Relaxed surfaces of Cs3Sn2Cl7 (I4/mmm)

Miller indices refer to the conventional cell with roughly a = 5.6 Å, c = 28.7 Å. A slab's termination, or an adsorbate's site, needn't be the most stable one. Unless it was free, the lattice is the bulk crystal's, which may come from another functional.

A (110) slab (21 Cl, 9 Cs and 6 Sn atoms), relaxed in r2SCAN+rVV10 with the first 16 atoms held:
36
Lattice="7.7965 0 0 -3.8983 14.0147 0 0 0 28.0748" pbc="T T F"
Cl 1.949 2.686 12.088
Cl 5.847 2.686 12.088
Cl -1.949 11.329 12.088
Cl 1.949 11.329 12.088
Cl 0 0 14.037
Cs 3.898 0 14.037
Sn 0 2.802 14.037
Cs 3.898 5.062 14.037
Cl 0 5.566 14.037
Cl 3.898 8.449 14.037
Cs 0 8.953 14.037
Sn 3.898 11.212 14.037
Cl 1.949 2.686 15.987
Cl 5.847 2.686 15.987
Cl -1.949 11.329 15.987
Cl 1.949 11.329 15.987
Cl 1.263 2.723 8.652
Cl -2.636 11.292 8.652
Sn 3.446 2.796 9.936
Sn -0.452 11.219 9.936
Cl 3.498 0 10.373
Cs 7.675 0 10.489
Cs -0.211 5.198 10.49
Cl 3.368 5.467 10.5
Cl -0.531 8.548 10.5
Cs 3.687 8.816 10.49
Cs 7.675 0 17.586
Cs -0.211 5.198 17.585
Cl 3.368 5.467 17.574
Cl -0.531 8.548 17.574
Cs 3.687 8.816 17.585
Cl 3.498 0 17.702
Sn 3.446 2.796 18.139
Sn -0.452 11.219 18.139
Cl 1.263 2.723 19.423
Cl -2.636 11.292 19.423

A (110) slab with CO added as an adsorbate (1 C, 21 Cl, 9 Cs, 1 O and 6 Sn atoms), relaxed in r2SCAN+rVV10 with the first 22 atoms held:
38
Lattice="7.7965 0 0 -3.8983 14.0147 0 0 0 28.0748" pbc="T T F"
Cl 1.263 2.723 7.402
Cl -2.636 11.292 7.402
Sn 3.446 2.796 8.686
Sn -0.452 11.219 8.686
Cl 3.498 0 9.123
Cs 7.675 0 9.239
Cs -0.211 5.198 9.24
Cs 3.687 8.816 9.24
Cl 3.368 5.467 9.25
Cl -0.531 8.548 9.25
Cl 1.949 2.686 10.838
Cl 5.847 2.686 10.838
Cl -1.949 11.329 10.838
Cl 1.949 11.329 10.838
Cl 0 0 12.787
Cs 3.898 0 12.787
Sn 0 2.802 12.787
Cs 3.898 5.062 12.787
Cl 0 5.566 12.787
Cl 3.898 8.449 12.787
Cs 0 8.953 12.787
Sn 3.898 11.212 12.787
Cl 5.877 2.668 14.65
Cl 2 11.334 14.665
Cl 2.213 2.563 14.76
Cl -1.669 11.454 14.759
Cs 0.024 -0.001 16.339
Cs -0.166 5.161 16.32
Cl 3.397 5.492 16.31
Cl -0.439 8.536 16.29
Cs 3.837 8.855 16.304
Cl 3.767 0.001 16.642
Sn 3.582 2.817 16.928
Sn -0.285 11.231 16.928
Cl 1.378 2.72 18.16
Cl -2.495 11.314 18.161
C 1.337 7.016 18.836
O 2.083 7.821 19.093

A (110) slab with CO added as an adsorbate (1 C, 21 Cl, 9 Cs, 1 O and 6 Sn atoms), relaxed in r2SCAN+rVV10 with the first 22 atoms held:
38
Lattice="7.7965 0 0 -3.8983 14.0147 0 0 0 28.0748" pbc="T T F"
Cl 1.263 2.723 7.402
Cl -2.636 11.292 7.402
Sn 3.446 2.796 8.686
Sn -0.452 11.219 8.686
Cl 3.498 0 9.123
Cs 7.675 0 9.239
Cs -0.211 5.198 9.24
Cs 3.687 8.816 9.24
Cl 3.368 5.467 9.25
Cl -0.531 8.548 9.25
Cl 1.949 2.686 10.838
Cl 5.847 2.686 10.838
Cl -1.949 11.329 10.838
Cl 1.949 11.329 10.838
Cl 0 0 12.787
Cs 3.898 0 12.787
Sn 0 2.802 12.787
Cs 3.898 5.062 12.787
Cl 0 5.566 12.787
Cl 3.898 8.449 12.787
Cs 0 8.953 12.787
Sn 3.898 11.212 12.787
Cl 5.892 2.693 14.661
Cl 1.995 11.319 14.664
Cl 2.223 2.581 14.756
Cl -1.677 11.433 14.754
Cs 0.051 0.009 16.33
Cs -0.095 5.172 16.326
Cl 3.453 5.477 16.306
Cl -0.457 8.531 16.303
Cs 3.802 8.836 16.319
Cl -0.164 14.011 16.608
Sn 3.608 2.802 16.925
Sn -0.303 11.206 16.925
Cl 1.408 2.721 18.17
Cl -2.508 11.294 18.161
C 1.986 13.744 19.222
O 1.251 13.53 20.047

A (110) slab with CO added as an adsorbate (1 C, 21 Cl, 9 Cs, 1 O and 6 Sn atoms), relaxed in r2SCAN+rVV10 with the first 22 atoms held:
38
Lattice="7.7965 0 0 -3.8983 14.0147 0 0 0 28.0748" pbc="T T F"
Cl 1.263 2.723 7.402
Cl -2.636 11.292 7.402
Sn 3.446 2.796 8.686
Sn -0.452 11.219 8.686
Cl 3.498 0 9.123
Cs 7.675 0 9.239
Cs -0.211 5.198 9.24
Cs 3.687 8.816 9.24
Cl 3.368 5.467 9.25
Cl -0.531 8.548 9.25
Cl 1.949 2.686 10.838
Cl 5.847 2.686 10.838
Cl -1.949 11.329 10.838
Cl 1.949 11.329 10.838
Cl 0 0 12.787
Cs 3.898 0 12.787
Sn 0 2.802 12.787
Cs 3.898 5.062 12.787
Cl 0 5.566 12.787
Cl 3.898 8.449 12.787
Cs 0 8.953 12.787
Sn 3.898 11.212 12.787
Cl 5.893 2.687 14.665
Cl 1.999 11.328 14.672
Cl -1.683 11.445 14.744
Cl 2.227 2.565 14.754
Cs 0.054 0.01 16.327
Cs -0.101 5.172 16.321
Cl 3.439 5.472 16.3
Cl -0.479 8.524 16.29
Cs 3.791 8.833 16.318
Cl -0.148 14.005 16.628
Sn 3.605 2.799 16.924
Sn -0.309 11.203 16.919
Cl 1.398 2.717 18.159
Cl -2.519 11.3 18.151
O 2.367 13.509 19.286
C 1.563 12.763 19.546

A (110) slab (21 Cl, 9 Cs and 6 Sn atoms), relaxed in r2SCAN+rVV10 with the first 22 atoms held:
36
Lattice="7.7965 0 0 -3.8983 14.0147 0 0 0 28.0748" pbc="T T F"
Cl 1.263 2.723 7.402
Cl -2.636 11.292 7.402
Sn 3.446 2.796 8.686
Sn -0.452 11.219 8.686
Cl 3.498 0 9.123
Cs 7.675 0 9.239
Cs -0.211 5.198 9.24
Cs 3.687 8.816 9.24
Cl 3.368 5.467 9.25
Cl -0.531 8.548 9.25
Cl 1.949 2.686 10.838
Cl 5.847 2.686 10.838
Cl -1.949 11.329 10.838
Cl 1.949 11.329 10.838
Cl 0 0 12.787
Cs 3.898 0 12.787
Sn 0 2.802 12.787
Cs 3.898 5.062 12.787
Cl 0 5.566 12.787
Cl 3.898 8.449 12.787
Cs 0 8.953 12.787
Sn 3.898 11.212 12.787
Cl 5.877 2.668 14.65
Cl 2 11.334 14.665
Cl 2.213 2.563 14.76
Cl -1.669 11.454 14.759
Cs 0.024 -0.001 16.339
Cs -0.166 5.161 16.32
Cl 3.397 5.492 16.31
Cl -0.439 8.536 16.29
Cs 3.837 8.855 16.304
Cl 3.767 0.001 16.642
Sn 3.582 2.817 16.928
Sn -0.285 11.231 16.928
Cl 1.378 2.72 18.16
Cl -2.495 11.314 18.161

A (101) slab (28 Cl, 12 Cs and 8 Sn atoms), relaxed in r2SCAN+rVV10 with the first 14 atoms held:
48
Lattice="11.0367 0 0 -2.7592 14.2896 0 0 0 27.209" pbc="T T F"
Cl 2.759 4.933 11.973
Cl 8.278 4.933 11.973
Cs 2.759 8.255 12.627
Cs 8.278 8.255 12.627
Cl 0 10.589 13.086
Cl 5.518 10.589 13.086
Cs 2.759 13.224 13.604
Cs 8.278 13.224 13.604
Cl 2.759 1.569 14.123
Cl 8.278 1.569 14.123
Cs 0 3.903 14.582
Cs 5.518 3.903 14.582
Cl 0 7.225 15.236
Cl 5.518 7.225 15.236
Cl 2.384 2.766 8.701
Cl 8.393 2.872 8.71
Cs 10.997 0.027 8.927
Cs 5.479 4.904 9.612
Cs -0.036 5.012 9.725
Cl 0.051 8.226 10.469
Cl 5.552 8.154 10.482
Sn 0.081 10.888 10.511
Sn 5.527 10.863 10.509
Cl 8.201 11.084 10.636
Cl 2.691 11.11 10.798
Cl 5.637 13.647 11.067
Cl -0.159 13.7 11.062
Sn 2.809 2.205 11.253
Sn 8.304 2.229 11.279
Cl 5.742 2.08 11.49
Cl 0.221 2.121 11.616
Cl 2.538 10.038 15.593
Cl 8.053 10.078 15.719
Sn 5.491 9.93 15.93
Sn -0.05 9.954 15.956
Cl 0.159 12.748 16.147
Cl 5.4 12.801 16.142
Cl 0.068 1.049 16.411
Cl 5.594 1.075 16.573
Sn 2.678 1.27 16.698
Sn 8.269 1.295 16.7
Cl 2.708 3.932 16.74
Cl 8.244 4.004 16.727
Cs 2.795 7.147 17.484
Cs 8.317 7.254 17.597
Cs 2.799 12.131 18.282
Cl 5.403 9.286 18.499
Cl 0.375 9.393 18.508

A (001) slab (7 Cl, 3 Cs and 2 Sn atoms), relaxed in r2SCAN+rVV10:
12
Lattice="5.5183 0 0 0 5.5183 0 0 0 27.5215" pbc="T T F"
Cl 0 0 8.211
Cs 2.759 2.759 8.704
Sn 0 0 10.93
Cl 2.759 0 11.02
Cl 0 2.759 11.02
Cl 0 0 13.761
Cs 2.759 2.759 13.761
Cl 2.759 0 16.502
Cl 0 2.759 16.502
Sn 0 0 16.591
Cs 2.759 2.759 18.818
Cl 0 0 19.31

A (1 1 10) slab (35 Cl, 15 Cs and 10 Sn atoms), relaxed in r2SCAN+rVV10 with the first 18 atoms held:
60
Lattice="7.8041 0 0 0 24.0256 0 0 0 27.959" pbc="T T F"
Cs 0 8.396 12.144
Cl 1.951 20.84 12.744
Cl 5.853 20.84 12.744
Cl 1.951 11.368 12.938
Cl 5.853 11.368 12.938
Cs 3.902 23.812 13.538
Cl 0 0.082 13.949
Cl 0 4.931 14.01
Sn 3.902 9.715 13.98
Cl 0 14.519 13.979
Cs 3.902 14.519 13.979
Sn 3.902 19.324 13.979
Cs 3.902 5.227 14.421
Cl 1.951 17.671 15.021
Cl 5.853 17.671 15.021
Cl 1.951 8.199 15.215
Cl 5.853 8.199 15.215
Cs 0 20.643 15.815
Cl 1.816 3.267 8.528
Cl 1.935 17.983 8.744
Sn 3.726 1.799 9.247
Sn 3.72 16.318 9.244
Cs 3.764 5.915 9.431
Cl 7.362 20.612 9.616
Cl 7.353 11.023 9.707
Cs 3.777 20.85 9.728
Cs 3.81 11.539 10.022
Cl 2.128 0.083 10.131
Cl 6.95 5.889 10.092
Cl 2.093 14.809 10.453
Cl 5.619 23.845 10.567
Cl 5.613 14.346 10.795
Cs 7.645 2.813 11.388
Cl 4.227 17.605 11.378
Cl 3.817 2.986 11.535
Sn 7.648 22.409 11.475
Sn 7.634 12.893 11.572
Cl 3.775 8.277 11.82
Cs 0.065 17.639 11.778
Cl 3.775 20.762 16.139
Cs 0.065 11.4 16.181
Cl 3.817 2.028 16.423
Sn 7.634 16.146 16.387
Sn 7.648 6.63 16.484
Cs 7.645 2.201 16.571
Cl 4.227 11.434 16.581
Cl 5.613 14.693 17.164
Cl 5.619 5.194 17.392
Cl 2.093 14.23 17.506
Cl 2.128 4.93 17.828
Cs 3.81 17.5 17.937
Cl 6.95 23.15 17.867
Cs 3.777 8.189 18.231
Cl 7.362 8.427 18.342
Cl 7.353 18.016 18.252
Cs 3.764 23.124 18.527
Sn 3.726 3.215 18.712
Sn 3.72 12.721 18.715
Cl 1.935 11.056 19.215
Cl 1.816 1.746 19.431

A (1 1 10) slab (56 Cl, 24 Cs and 16 Sn atoms), relaxed in r2SCAN+rVV10 with the first 20 atoms held:
96
Lattice="7.8041 0 0 0 24.0256 0 0 0 34.7904" pbc="T T F"
Cs 0 20.643 15.815
Cl 3.902 20.939 16.226
Cl 3.902 1.762 16.287
Sn 0 6.546 16.257
Cs 0 11.351 16.257
Cl 3.902 11.351 16.257
Sn 0 16.156 16.256
Cs 0 2.058 16.699
Cl 1.951 14.502 17.299
Cl 5.853 14.502 17.299
Cl 1.951 5.031 17.492
Cl 5.853 5.031 17.492
Cs 3.902 17.475 18.092
Sn 3.902 3.377 18.534
Cl 0 8.182 18.534
Cs 3.902 8.182 18.534
Sn 3.902 12.987 18.533
Cl 0 17.77 18.503
Cl 0 22.619 18.564
Cs 3.902 22.915 18.976
Cl 1.689 3.336 8.5
Cl 1.959 18.169 8.771
Sn 3.645 1.936 9.239
Sn 3.786 16.548 9.271
Cs 3.534 6.034 9.452
Cl 7.106 11.091 9.782
Cl 7.132 20.588 9.758
Cs 3.701 20.989 9.853
Cl 2.076 0.147 9.987
Cs 3.701 11.737 10.195
Cl 2.185 15.013 10.445
Cl 6.59 5.798 10.488
Cl 5.571 23.949 10.63
Cl 5.713 14.534 10.8
Cs 7.596 2.761 11.426
Cl 3.226 8.543 11.533
Sn 7.644 12.999 11.535
Cl 4.241 17.786 11.451
Sn 7.579 22.483 11.486
Cl 3.579 3.029 11.562
Cs 0.041 17.69 11.764
Cs 7.529 8.496 12.162
Cl 1.851 20.774 12.863
Cl 5.85 21.227 12.979
Cl 5.973 11.781 13.084
Cl 1.926 11.52 13.238
Cs 3.546 23.898 13.505
Cl 0.032 0.13 13.945
Cl 0.071 14.739 13.892
Sn 3.793 9.827 13.963
Cs 3.894 14.621 14.012
Sn 3.885 19.437 14.058
Cl 0.023 4.727 14.256
Cs 3.932 5.104 14.423
Cl 2.039 17.771 15.042
Cl 1.987 8.314 15.111
Cl 5.859 17.725 15.096
Cl 5.75 8.02 15.245
Cl 1.848 11.513 19.545
Cl 1.957 1.808 19.695
Cl 5.941 1.762 19.749
Cl 5.889 11.219 19.679
Cs 0.03 14.429 20.367
Cl 3.925 14.806 20.534
Sn 7.788 0.096 20.733
Cs 7.796 4.912 20.778
Sn 7.695 9.706 20.827
Cl 3.934 19.403 20.845
Cl 3.973 4.794 20.898
Cs 7.448 19.66 21.285
Cl 5.828 8.012 21.553
Cl 2.071 7.752 21.706
Cl 1.948 22.331 21.812
Cl 5.753 22.785 21.927
Cs 3.627 11.037 22.628
Cs 3.943 1.843 23.026
Cl 7.481 16.504 23.228
Cl 0.339 1.747 23.339
Sn 3.742 6.534 23.256
Cl 7.128 10.99 23.257
Sn 3.677 21.076 23.304
Cs 3.694 16.771 23.364
Cl 1.811 4.999 23.99
Cl 1.669 19.61 24.16
Cl 6.087 4.52 24.346
Cl 2.688 13.735 24.302
Cs 7.603 7.796 24.595
Cl 5.978 19.386 24.804
Cs 7.603 22.57 24.938
Cl 3.204 8.442 25.008
Cl 3.23 22.97 25.033
Cs 7.436 13.499 25.339
Sn 7.688 2.984 25.52
Sn 7.547 17.597 25.551
Cl 5.861 1.364 26.019
Cl 5.591 16.197 26.291

A (101) slab (28 Cl, 12 Cs and 8 Sn atoms), relaxed in r2SCAN+rVV10 with the first 18 atoms held:
48
Lattice="11.0367 0 0 -2.7592 14.2896 0 0 0 27.209" pbc="T T F"
Cs 0 3.903 11.875
Cs 5.518 3.903 11.875
Cl 0 7.225 12.529
Cl 5.518 7.225 12.529
Sn 0 9.94 13.063
Sn 5.518 9.94 13.063
Cl 2.759 10.057 13.086
Cl 8.278 10.057 13.086
Cl 0 12.691 13.604
Cl 5.518 12.691 13.604
Cl 0 1.036 14.123
Cl 5.518 1.036 14.123
Sn 2.759 1.153 14.146
Sn 8.278 1.153 14.146
Cl 2.759 3.868 14.68
Cl 8.278 3.868 14.68
Cs 2.759 7.19 15.334
Cs 8.278 7.19 15.334
Cl -0.005 13.74 8.57
Sn 2.672 2.039 8.68
Sn 8.211 2.234 8.658
Cl 5.652 2.007 8.978
Cl 0.063 1.927 9.053
Cl 8.273 4.526 9.788
Cl 2.717 4.778 9.937
Cs 2.781 8.012 10.315
Cs 8.252 7.986 10.37
Cl -0.017 10.382 10.547
Cl 5.57 10.389 10.47
Cl 8.324 1.057 10.889
Cs -2.509 13.218 11.027
Cs 2.544 13.233 11.018
Cl 2.837 1.577 11.223
Cl 5.441 9.516 15.986
Cs 2.974 12.15 16.191
Cs 8.028 12.165 16.182
Cl -0.046 10.036 16.32
Cl 2.708 0.704 16.739
Cl 8.294 0.711 16.662
Cs 0.025 3.107 16.839
Cs 5.497 3.081 16.894
Cl 5.56 6.315 17.272
Cl 0.005 6.567 17.421
Cl 2.626 9.086 18.231
Cl 8.214 9.166 18.156
Sn 5.605 9.054 18.529
Sn 0.067 8.859 18.551
Cl 5.524 11.643 18.639

A (312) slab (42 Cl, 18 Cs and 12 Sn atoms), relaxed in r2SCAN+rVV10 with the first 32 atoms held:
72
Lattice="14.5535 0 0 -4.1848 16.9413 0 0 0 27.2509" pbc="T T F"
Cl 10.397 3.467 11.562
Cl 8.305 11.938 11.562
Cs 2.786 7.878 11.653
Cl 1.182 16.47 11.716
Cs 8.629 0.334 12.134
Cl 6.048 8.684 12.072
Cl 1.017 4.745 12.225
Cl -1.075 13.216 12.225
Sn 8.714 9.343 12.413
Cs 13.507 1.539 12.76
Cl 11.415 10.01 12.76
Sn -0.438 10.677 13.106
Cl 9.351 6.804 13.294
Cl 7.259 15.274 13.294
Cs 3.832 2.744 13.385
Cl 2.228 11.335 13.448
Cl 7.094 3.55 13.803
Cs 5.49 12.141 13.866
Cl -0.029 8.082 13.957
Cl -2.121 16.552 13.957
Sn 9.76 4.208 14.145
Cl 12.461 4.876 14.491
Cs 10.369 13.346 14.491
Sn 0.609 5.543 14.838
Cl 10.397 1.67 15.026
Cl 8.305 10.14 15.026
Cs 0.694 14.551 15.117
Cl 3.274 6.201 15.179
Cl 3.956 15.357 15.535
Cs 6.536 7.007 15.598
Cl 1.017 2.948 15.689
Cl -1.075 11.418 15.689
Cl -0.747 15.11 8.749
Cs 4.814 1.527 8.884
Sn 10.706 2.756 9.112
Cl 0.807 6.693 9.201
Cl 8.044 2.315 9.291
Sn 1.415 4.282 9.65
Cl 13.293 3.626 9.75
Cs 11.402 11.747 9.835
Cl 11.312 0.462 9.919
Cl 9.517 8.463 10.018
Cs 1.757 13.145 10.348
Cl 4.111 4.729 10.366
Cl -0.024 10.067 10.555
Cl 1.958 1.446 10.693
Cs 7.376 5.598 10.74
Sn 7.573 14.436 10.853
Cl 4.935 13.947 10.996
Cl 10.295 14.954 11.202
Sn -1.515 15.827 11.153
Cs 12.494 6.791 11.287
Cs 11.382 8.094 15.964
Cl 9.396 16.872 16.049
Sn 6.653 16 16.098
Cl 4.388 0.938 16.255
Sn 1.75 0.449 16.398
Cs 1.947 9.287 16.511
Cl 7.364 13.44 16.558
Cl 9.347 4.818 16.696
Cs 7.566 1.74 16.903
Cl 5.211 10.156 16.885
Cl -0.195 6.422 17.233
Cl -1.989 14.423 17.332
Cs 12.474 3.138 17.416
Cl 10.583 11.259 17.501
Sn 7.908 10.604 17.601
Cl 1.278 12.571 17.96
Cl 8.516 8.193 18.05
Sn -1.383 12.129 18.139
Cs 4.509 13.359 18.367
Cl 5.884 16.716 18.501

A (301) slab (84 Cl, 36 Cs and 24 Sn atoms), relaxed in r2SCAN+rVV10 with the first 54 atoms held:
144
Lattice="11.0367 0 0 -2.7592 42.1525 0 0 0 27.393" pbc="T T F"
Cl 0 11.131 11.685
Cl 5.518 11.131 11.685
Cs 2.759 13.81 11.861
Cs 8.278 13.81 11.861
Cl 0 16.489 12.037
Cl 5.518 16.489 12.037
Cs 2.759 18.863 12.192
Cs 8.278 18.863 12.192
Cl 2.759 22.242 12.414
Cl 8.278 22.242 12.414
Sn 2.759 25.003 12.595
Sn 8.278 25.003 12.595
Cl 0 25.121 12.603
Cl 5.518 25.121 12.603
Cl 2.759 27.801 12.779
Cl 8.278 27.801 12.779
Cl 0 30.48 12.955
Cl 5.518 30.48 12.955
Sn 2.759 30.598 12.962
Sn 8.278 30.598 12.962
Cl 2.759 33.359 13.143
Cl 8.278 33.359 13.143
Cs 2.759 36.738 13.365
Cs 8.278 36.738 13.365
Cl 0 39.112 13.521
Cl 5.518 39.112 13.521
Cs 2.759 41.791 13.697
Cs 8.278 41.791 13.697
Cl 2.759 2.318 13.872
Cl 8.278 2.318 13.872
Cs 0 4.692 14.028
Cs 5.518 4.692 14.028
Cl 0 8.071 14.25
Cl 5.518 8.071 14.25
Sn 0 10.832 14.431
Sn 5.518 10.832 14.431
Cl 2.759 10.95 14.438
Cl 8.278 10.95 14.438
Cl 0 13.629 14.614
Cl 5.518 13.629 14.614
Cl 2.759 16.309 14.79
Cl 8.278 16.309 14.79
Sn 0 16.427 14.798
Sn 5.518 16.427 14.798
Cl 0 19.188 14.979
Cl 5.518 19.188 14.979
Cs 0 22.567 15.201
Cs 5.518 22.567 15.201
Cl 2.759 24.941 15.356
Cl 8.278 24.941 15.356
Cs 0 27.62 15.532
Cs 5.518 27.62 15.532
Cl 2.759 30.299 15.708
Cl 8.278 30.299 15.708
Cl 2.362 2.789 8.317
Cl 8.398 2.915 8.318
Cs 10.955 0.111 8.912
Cs 5.498 5.091 8.89
Cs -0.048 5.198 9.012
Sn 5.629 11.127 9.073
Sn 0.112 11.154 9.072
Cl 2.695 11.226 9.429
Cl 8.211 11.221 9.426
Sn -0.076 16.724 9.412
Sn 5.443 16.715 9.411
Cl 5.596 8.426 9.466
Cl 0.072 8.477 9.474
Cl 0.011 13.949 9.601
Cl 5.53 13.931 9.591
Cl 2.842 16.578 9.702
Cl 8.36 16.58 9.702
Cl 2.76 25.231 9.883
Cl 8.277 25.23 9.884
Cl -0.039 19.404 10.095
Cl 5.479 19.396 10.087
Cs -0.001 22.743 10.144
Cs 5.517 22.738 10.146
Cl 2.757 30.72 10.23
Cl 8.278 30.721 10.231
Cs 0.001 27.925 10.525
Cs 5.518 27.924 10.525
Cs 0.002 33.056 10.76
Cs 5.517 33.056 10.759
Sn 2.79 2.532 10.902
Sn 8.275 2.574 10.94
Sn 0.065 39.032 10.934
Sn 5.514 39.037 10.93
Cl 8.19 39.255 11.012
Cl 5.704 2.519 11.146
Cl -0.207 41.821 11.094
Cl 5.607 41.8 11.131
Cl 2.776 5.256 11.193
Cl 2.678 39.329 11.187
Cl 0.19 2.561 11.29
Cl 8.202 5.266 11.26
Cl 0.043 36.323 11.303
Cl 5.541 36.314 11.315
Cs 2.808 8.651 11.677
Cs 8.309 8.662 11.685
Cs -0.049 32.779 15.716
Cs 5.487 32.768 15.708
Cl 2.717 5.107 16.09
Cl 8.255 5.116 16.078
Cl 5.594 36.164 16.133
Cl 2.569 38.869 16.103
Cl 0.081 2.101 16.206
Cl -0.017 36.174 16.2
Cl 8.091 38.911 16.247
Cl 0.207 41.762 16.299
Cl 5.43 41.783 16.262
Cl 5.606 2.175 16.381
Sn 2.694 2.398 16.459
Sn 8.282 2.393 16.463
Sn -0.031 38.898 16.491
Sn 5.521 38.856 16.453
Cs 2.757 8.374 16.633
Cs 8.279 8.374 16.634
Cs 2.759 13.505 16.868
Cs 8.278 13.506 16.868
Cl 0.002 10.71 17.164
Cl 5.518 10.709 17.162
Cs 2.76 18.687 17.249
Cs 8.278 18.692 17.247
Cl 2.798 22.026 17.298
Cl 8.317 22.034 17.306
Cl -0.001 16.199 17.51
Cl 5.519 16.2 17.509
Cl -0.083 24.852 17.691
Cl 5.436 24.85 17.691
Cl 2.748 27.481 17.792
Cl 8.266 27.499 17.802
Cl 2.688 32.953 17.919
Cl 8.2 33.004 17.927
Sn 2.835 24.706 17.981
Sn 8.353 24.715 17.982
Cl 0.064 30.204 17.964
Cl 5.585 30.209 17.967
Sn 2.647 30.277 18.321
Sn 8.166 30.303 18.32
Cs 2.807 36.232 18.381
Cs 8.298 36.339 18.503
Cs 2.841 41.319 18.481
Cl 5.398 38.515 19.075
Cl 0.397 38.641 19.076

A (314) slab (49 Cl, 21 Cs and 14 Sn atoms), relaxed in r2SCAN+rVV10 with the first 34 atoms held:
84
Lattice="14.5535 0 0 2.0924 17.3246 0 0 0 29.2315" pbc="T T F"
Cs 3.832 1.295 12.452
Cl 5.367 9.898 12.575
Cl 2.064 7.661 12.724
Cl 3.11 16.323 12.724
Cl 13.507 5.4 12.922
Cs 14.554 14.062 12.922
Cl 10.397 3.139 13.12
Cl 11.444 11.801 13.12
Cl 7.094 0.901 13.27
Cs 8.629 9.504 13.393
Sn 1.655 5.073 13.6
Sn 9.76 0.579 13.939
Cs 4.879 13.473 14.146
Cl 4.321 4.751 14.268
Cl 1.017 2.514 14.418
Cl 2.064 11.176 14.418
Cl 12.461 0.253 14.616
Cs 13.507 8.915 14.616
Cl 10.397 6.654 14.814
Cl 11.444 15.316 14.814
Cl 8.141 13.079 14.964
Cs 7.583 4.357 15.086
Sn 2.701 17.251 15.293
Sn 10.806 12.757 15.632
Cs 3.832 8.326 15.839
Cl 5.367 16.929 15.961
Cl 1.017 6.029 16.111
Cl 2.064 14.691 16.111
Cs 12.461 3.768 16.309
Cl 13.507 12.43 16.309
Cl 9.351 1.507 16.507
Cl 10.397 10.169 16.507
Cl 7.094 7.932 16.657
Cs 8.629 16.535 16.779
Sn 12.655 16.175 8.963
Cl 10.141 16.634 8.956
Cl 3.308 9.209 9.371
Cl 1.898 0.843 9.741
Cs 5.777 11.868 9.736
Cl 11.385 4.333 9.848
Cl 15.515 16.046 9.96
Cs 14.524 7.168 10.096
Cl 12.354 13.987 10.118
Sn 3.59 15.697 10.12
Cs 8.414 2.535 10.279
Sn 11.666 10.992 10.639
Cl 9.02 11.452 10.584
Cl 2.156 4.329 11.095
Cs 4.867 6.682 11.164
Cl 2.946 12.951 11.249
Cl 10.553 0.016 11.261
Cl 6.151 15.174 11.299
Cl 11.364 8.549 11.414
Cl 14.368 10.501 11.394
Cs 13.603 2.003 11.452
Cl 8.016 5.608 11.751
Sn 2.605 10.32 11.796
Cs 9.423 14.75 11.915
Sn 10.759 5.615 12.094
Sn 1.702 12.215 17.138
Cs 3.039 3.08 17.316
Sn 9.856 7.51 17.436
Cl 4.445 12.223 17.48
Cl 12.646 7.329 17.837
Cl 15.65 9.281 17.818
Cs 13.411 15.827 17.779
Cl 6.311 2.656 17.933
Cl 14.37 0.489 17.971
Cl 9.515 4.879 17.982
Cs 7.594 11.148 18.067
Cl 10.305 13.501 18.136
Cl 3.441 6.378 18.648
Sn 15.349 6.838 18.593
Cs 4.047 15.295 18.952
Sn 8.871 2.133 19.112
Cl 14.661 3.843 19.114
Cs 12.49 10.662 19.135
Cl 11.499 1.784 19.272
Cl 15.63 13.497 19.384
Cs 6.685 5.962 19.495
Cl 10.563 16.987 19.49
Cl 9.153 8.621 19.861
Cl 2.32 1.196 20.276
Sn 14.359 1.655 20.268

A (310) slab (42 Cl, 18 Cs and 12 Sn atoms), relaxed in r2SCAN+rVV10 with the first 28 atoms held:
72
Lattice="16.5139 0 0 7.2938 14.8159 0 0 0 26.8503" pbc="T T F"
Cl 11.007 3.767 11.68
Cl 15.567 6.604 11.68
Cl 6.397 11.175 11.68
Cl 10.957 14.012 11.68
Cl 9.94 0.02 12.553
Sn 12.29 1.482 12.553
Cl 14.67 2.963 12.553
Sn 17.05 4.444 12.553
Cl 19.4 5.907 12.553
Cs 5.76 7.696 12.553
Cs 10.06 10.371 12.553
Cs 14.359 13.047 12.553
Cl 1.819 2.159 13.425
Cl 9.163 6.73 13.425
Cl 13.723 9.567 13.425
Cl 21.067 14.138 13.425
Sn 3.302 0 14.298
Cl 5.652 1.462 14.298
Cs 8.526 3.251 14.298
Cs 12.826 5.926 14.298
Cs 17.125 8.602 14.298
Cl 20 10.391 14.298
Sn 5.835 11.853 14.298
Cl 8.216 13.334 14.298
Cl 11.929 2.285 15.17
Cl 16.489 5.123 15.17
Cl 7.319 9.693 15.17
Cl 11.879 12.531 15.17
Cl 2.601 0.896 8.702
Cl 21.855 12.878 8.702
Sn 6.579 10.721 9.084
Sn 11.284 13.649 9.084
Cl 8.958 12.142 9.489
Cl 6.253 0.301 9.672
Cs 9.123 1.841 9.694
Cs 13.748 4.444 9.705
Cs 18.127 7.444 9.694
Cl 20.776 9.339 9.672
Cl 12.618 1 9.966
Cl 17.338 3.937 9.966
Cl 8.225 8.361 10.347
Cl 12.674 11.13 10.347
Cs 16.496 0.029 10.892
Sn 9.39 6.164 10.919
Sn 14.131 9.114 10.919
Cs 4.251 2.779 11
Cs 19.437 12.23 11
Cl 11.926 7.373 11.125
Cl 7.166 4.559 11.301
Cl 16.552 10.401 11.301
Cs 15.654 1.382 15.669
Cs 3.493 4.25 15.696
Cs 18.452 13.559 15.696
Cl 6.056 6.417 15.937
Cl 15.376 12.217 15.937
Cl 10.775 9.221 16.016
Sn 8.478 7.635 16.421
Sn 13.213 10.582 16.421
Cl 2.727 0.831 16.831
Cl 21.858 12.736 16.831
Cl 10.334 4.924 16.877
Cl 14.826 7.719 16.877
Cl 9.247 1.373 17.173
Cl 18.492 7.126 17.173
Cl 13.976 4.078 17.329
Cs 4.614 9.228 17.402
Cs 9.081 11.943 17.402
Cs 13.491 14.752 17.402
Sn 11.44 2.854 17.655
Sn 16.195 5.813 17.655
Cl 7.798 8.831 18.564
Cl 12.441 11.721 18.564
